Relaxed surfaces of SiWB4Ta3 (Pmmn)

Miller indices refer to the conventional cell with roughly a = 3.2 Å, b = 3.1 Å, c = 19.6 Å. A slab's termination, or an adsorbate's site, needn't be the most stable one. Unless it was free, the lattice is the bulk crystal's, which may come from another functional.

A (001) slab with Si2 beyond the crystal's formula (16 B, 6 Si, 12 Ta and 4 W atoms), relaxed in r2SCAN:
38
Lattice="3.1462 0 0 0 6.5292 0 0 0 35.6709" pbc="T T F"
Si 0.787 0.815 7.509
Si 2.36 2.455 8.64
Si 2.36 5.705 8.64
W 0.787 4.08 10.026
W 0.787 0.817 10.12
B 2.36 2.439 10.854
B 2.36 5.722 10.853
B 0.787 2.441 11.835
B 0.787 5.721 11.835
Ta 2.36 4.081 12.548
Ta 2.36 0.816 12.603
Ta 0.787 2.452 14.398
Ta 0.787 5.71 14.398
B 2.36 0.816 15.142
B 2.36 4.081 15.139
B 0.787 0.816 16.184
B 0.787 4.081 16.184
Ta 2.36 2.449 16.929
Ta 2.36 5.713 16.931
Ta 0.787 0.816 18.74
Ta 0.787 4.08 18.742
B 2.36 2.448 19.487
B 2.36 5.713 19.487
B 0.787 2.448 20.532
B 0.787 5.713 20.529
Ta 2.36 0.819 21.273
Ta 2.36 4.077 21.273
Ta 0.787 2.448 23.123
Ta 0.787 5.713 23.068
B 2.36 0.808 23.836
B 2.36 4.088 23.836
B 0.787 0.807 24.818
B 0.787 4.09 24.817
W 2.36 2.449 25.645
W 2.36 5.713 25.551
Si 0.787 0.824 27.031
Si 0.787 4.074 27.031
Si 2.36 5.714 28.162

A (001) slab (8 B, 2 Si, 6 Ta and 2 W atoms), relaxed in r2SCAN:
18
Lattice="3.1462 0 0 0 3.2646 0 0 0 33.1537" pbc="T T F"
Si 2.36 2.448 7.424
W 0.787 0.816 8.853
B 2.36 2.448 9.591
B 0.787 2.448 10.581
Ta 2.36 0.816 11.318
Ta 0.787 2.448 13.139
B 2.36 0.816 13.887
B 0.787 0.816 14.924
Ta 2.36 2.448 15.671
Ta 0.787 0.816 17.483
B 2.36 2.448 18.23
B 0.787 2.448 19.267
Ta 2.36 0.816 20.014
Ta 0.787 2.448 21.835
B 2.36 0.816 22.572
B 0.787 0.816 23.563
W 2.36 2.448 24.301
Si 0.787 0.816 25.73

A (001) slab with B8Ta6W2 beyond the crystal's formula (32 B, 6 Si, 24 Ta and 8 W atoms), relaxed in r2SCAN:
70
Lattice="4.5339 0 0 0.1673 4.5308 0 0 0 52.6661" pbc="T T F"
Si 3.4 0 7.529
W 1.133 0 8.859
W 3.484 2.265 8.859
B 1.217 2.265 9.507
B 3.4 0 9.632
B 2.299 1.143 10.565
B 0.136 3.388 10.565
Ta 0.05 1.141 11.31
Ta 2.384 3.39 11.31
Ta 2.31 1.131 13.14
Ta 4.658 3.399 13.14
B 0.042 1.133 13.88
B 2.392 3.398 13.88
B 1.133 0 14.921
B 3.484 2.265 14.921
Ta 3.4 0 15.669
Ta 1.217 2.265 15.667
Ta 1.133 0 17.481
Ta 3.484 2.265 17.482
B 3.4 0 18.214
B 1.217 2.265 18.215
B 2.308 1.133 19.271
B 0.126 3.398 19.271
Ta 0.042 1.133 20.007
Ta 2.393 3.398 20.007
Ta 2.309 1.132 21.828
Ta 0.125 3.398 21.828
B 0.042 1.133 22.538
B 2.392 3.398 22.538
B 1.133 0 23.509
B 3.484 2.265 23.51
W 3.4 0 24.383
W 1.217 2.265 24.385
Si 1.133 0 25.704
Si 3.484 2.265 25.704
Si 3.4 0 26.963
Si 1.217 2.265 26.962
W 1.133 0 28.283
W 3.484 2.265 28.281
B 3.4 0 29.157
B 1.217 2.265 29.157
B 2.309 1.133 30.128
B 0.125 3.398 30.128
Ta 0.042 1.132 30.838
Ta 2.392 3.398 30.838
Ta 2.309 1.133 32.659
Ta 0.126 3.398 32.659
B 0.041 1.133 33.395
B 2.393 3.398 33.395
B 1.133 0 34.452
B 3.484 2.265 34.451
Ta 3.4 0 35.185
Ta 1.217 2.265 35.184
Ta 1.133 0 36.997
Ta 3.484 2.265 36.999
B 3.4 0 37.745
B 1.217 2.265 37.745
B 2.309 1.133 38.786
B 0.125 3.398 38.786
Ta 0.043 1.131 39.526
Ta 2.391 3.399 39.526
Ta 2.317 1.141 41.356
Ta 4.651 3.39 41.356
B 4.566 1.143 42.101
B 2.403 3.388 42.101
B 1.133 0 43.034
B 3.484 2.265 43.159
W 3.4 0 43.807
W 1.217 2.265 43.807
Si 1.133 0 45.137
